Relaxed surfaces of InO4Zn2Au (R3m)

Miller indices refer to the conventional cell with roughly a = 3.3 Å, c = 34.2 Å. A slab's termination, or an adsorbate's site, needn't be the most stable one. Unless it was free, the lattice is the bulk crystal's, which may come from another functional.

A (10-17) slab (5 Au, 5 In, 20 O and 10 Zn atoms), relaxed in r2SCAN with the first 16 atoms held:
40
Lattice="3.2718 0 0 -1.6359 13.1802 0 0 0 26.6503" pbc="T T F"
Au 0 4.318 11.089
Zn 1.636 1.576 11.587
O 0 2.528 12.127
Zn 1.636 12.036 12.072
O 1.636 7.517 12.509
O 0 13.04 12.582
In 0 8.916 12.79
O 1.636 10.335 13.059
Au 1.636 5.739 13.54
Zn 0 2.997 14.038
Zn 1.636 0.277 14.524
O 1.636 3.95 14.578
O 0 1.281 15.033
O 0 8.939 14.96
In 1.636 10.337 15.241
O 0 11.756 15.51
O 1.636 4.701 7.411
Zn 1.636 9.267 7.568
O 0 10.151 7.705
In 0 5.909 7.898
O 1.636 7.39 8.033
Au 1.636 2.997 8.513
Zn 0 0.243 9.416
O 1.636 1.195 9.567
Zn 0 10.623 9.602
O 0 6.091 10.035
O 1.636 11.652 10.081
In 1.636 7.467 10.343
O 0 8.905 10.568
Au 0 7.103 15.901
Zn 1.636 4.26 16.576
O 0 5.327 16.936
Zn 0 1.661 17.148
O 1.636 2.58 17.384
O 1.636 10.403 17.45
In 0 11.896 17.677
O 1.636 13.09 18.03
Au 1.636 8.595 18.38
Zn 0 6.233 18.673
O 1.636 6.803 19.352

A (11-20) slab (7 Au, 7 In, 28 O and 14 Zn atoms), relaxed in r2SCAN:
56
Lattice="5.667 0 0 1.889 11.402 0 0 0 24.1555" pbc="T T F"
O 5.79 10.416 7.044
O 1.687 1.069 7.132
O 5.665 6.358 7.21
Au 5.748 8.377 7.196
In 5.643 0.005 7.253
O 3.686 3.679 7.268
Zn 4.032 5.513 7.411
Zn 2.016 2.893 7.498
In 4.715 11.341 8.688
O 4.663 1.104 8.817
Zn 4.698 3.061 8.836
O 0.891 3.705 8.843
Zn 0.958 5.719 8.757
O 2.85 6.205 8.813
Au 2.85 8.256 8.83
O 2.84 10.304 8.803
O 1.876 1.076 10.394
O 5.671 6.209 10.444
O 5.649 10.344 10.413
In 7.542 11.4 10.446
Zn 1.863 3.044 10.475
O 3.739 3.674 10.468
Zn 3.786 5.659 10.468
Au 5.659 8.283 10.452
In 2.819 0.002 12.078
O 4.708 1.089 12.078
Zn 4.694 3.054 12.078
O 0.91 3.665 12.078
Zn 6.601 5.657 12.078
O 2.819 6.215 12.078
Au 2.819 8.283 12.078
O 2.821 10.341 12.078
Zn 1.863 3.044 13.681
O 3.739 3.674 13.687
Zn 3.786 5.659 13.688
O 5.671 6.209 13.711
Au 5.659 8.283 13.704
O 5.649 10.344 13.743
In 7.542 11.4 13.71
O 1.876 1.076 13.762
O 4.663 1.104 15.339
Zn 4.698 3.061 15.319
O 0.891 3.705 15.313
O 2.85 6.205 15.342
Au 2.85 8.256 15.326
Zn 0.958 5.719 15.399
O 2.84 10.304 15.353
In 4.715 11.341 15.468
Zn 2.016 2.893 16.657
Zn 4.032 5.513 16.745
In 5.643 0.005 16.903
O 3.686 3.679 16.887
O 5.665 6.358 16.945
O 1.687 1.069 17.023
Au 5.748 8.377 16.959
O 5.79 10.416 17.112

A (10-17) slab (5 Au, 5 In, 20 O and 10 Zn atoms), relaxed in r2SCAN with the first 13 atoms held:
40
Lattice="3.2718 0 0 -1.6359 13.1802 0 0 0 26.0979" pbc="T T F"
O 0 11.756 11.093
Au 0 7.161 11.574
Zn 1.636 4.419 12.072
Zn 0 1.699 12.558
O 0 5.371 12.612
O 1.636 10.36 12.995
O 1.636 2.702 13.068
In 0 11.758 13.276
O -1.636 13.178 13.544
Au 1.636 8.582 14.025
Zn 0 5.84 14.524
Zn 1.636 3.12 15.009
O 1.636 6.792 15.063
Zn 1.636 1.743 7.563
O 0 2.55 7.684
O 1.636 7.528 7.907
Zn 1.636 12.062 8.136
O 0 13.036 8.166
In 0 8.703 8.405
O 1.636 10.23 8.543
Au 1.636 5.826 9.051
Zn 0 3.143 9.564
O 1.636 4.05 10.114
Zn 1.636 0.348 10.271
O 0 8.943 10.527
O 0 1.353 10.565
In 1.636 10.295 10.858
O 0 4.075 15.429
O 0 11.734 15.412
In 1.636 13.173 15.788
O 1.636 1.369 15.968
Au 0 9.853 16.341
Zn 1.636 7.165 17.13
O 0 8.154 17.333
Zn 0 4.515 17.528
O 1.636 5.412 17.763
O 0 0.132 18.055
Au 1.636 11.187 18.071
In 1.636 1.595 18.164
O 0 2.804 18.464

A (1 0 -1 10) slab (5 Au, 5 In, 20 O and 10 Zn atoms), relaxed in r2SCAN with the first 18 atoms held:
40
Lattice="3.2718 0 0 0 14.8058 0 0 0 26.8779" pbc="T T F"
O 0 12.357 10.98
Zn 0 8.726 11.534
Au 1.636 0.952 11.842
O 1.636 9.801 11.871
O 0 4.342 12.713
In 1.636 5.768 12.758
O 0 7.212 12.788
Zn 0 13.136 12.787
O 1.636 14.164 13.162
Zn 1.636 10.534 13.716
Au 0 2.759 14.024
O 0 11.608 14.053
O 1.636 6.15 14.895
In 0 7.575 14.941
Zn 1.636 0.138 14.969
O 1.636 9.02 14.971
O 0 1.166 15.344
Zn 0 12.341 15.898
Zn 0 5.283 7.625
O 1.636 6.11 7.638
O 0 0.667 8.283
O 0 3.43 8.33
In 1.636 1.966 8.491
Zn 1.636 7.159 9.321
Au 0 13.961 9.629
O 0 8.025 9.772
In 0 3.998 10.535
O 1.636 2.542 10.556
O 1.636 5.391 10.605
Zn 1.636 11.392 10.892
O 1.636 13.349 16.003
Au 1.636 4.588 16.217
Zn 0 2.324 16.83
O 0 8.048 17.115
In 1.636 9.578 17.053
O 0 10.815 17.172
O 1.636 2.954 17.619
Au 0 6.463 18.37
Zn 1.636 4.263 19.121
O 0 4.878 19.691

A (10-14) slab (4 Au, 4 In, 16 O and 8 Zn atoms), relaxed in r2SCAN with the first 16 atoms held:
32
Lattice="3.2718 0 0 0 12.0116 0 0 0 23.7062" pbc="T T F"
O 1.636 10.7 9.86
In 0 0 10.42
Zn 1.636 3.201 10.354
Zn 0 5.963 10.434
Au 1.636 8.749 10.506
O 1.636 1.334 10.973
O 0 4.079 11.058
O 1.636 6.785 11.157
O 0 11.591 12.549
Zn 0 4.092 13.044
In 1.636 0.891 13.11
Zn 1.636 6.854 13.124
Au 0 9.64 13.196
O 0 2.225 13.663
O 1.636 4.97 13.748
O 0 7.676 13.847
O 0 9.864 6.97
Au 0 7.969 7.709
In 1.636 10.908 7.727
Zn 0 2.228 7.955
Zn 1.636 5.125 7.997
O 0 0.362 8.148
O 1.636 3.215 8.24
O 0 5.995 8.382
O 1.636 0.507 15.277
Au 1.636 10.522 15.741
In 0 1.93 15.811
Zn 1.636 4.956 15.876
Zn 0 7.676 15.961
O 0 5.823 16.256
O 1.636 8.633 16.295
O 1.636 3.048 16.368
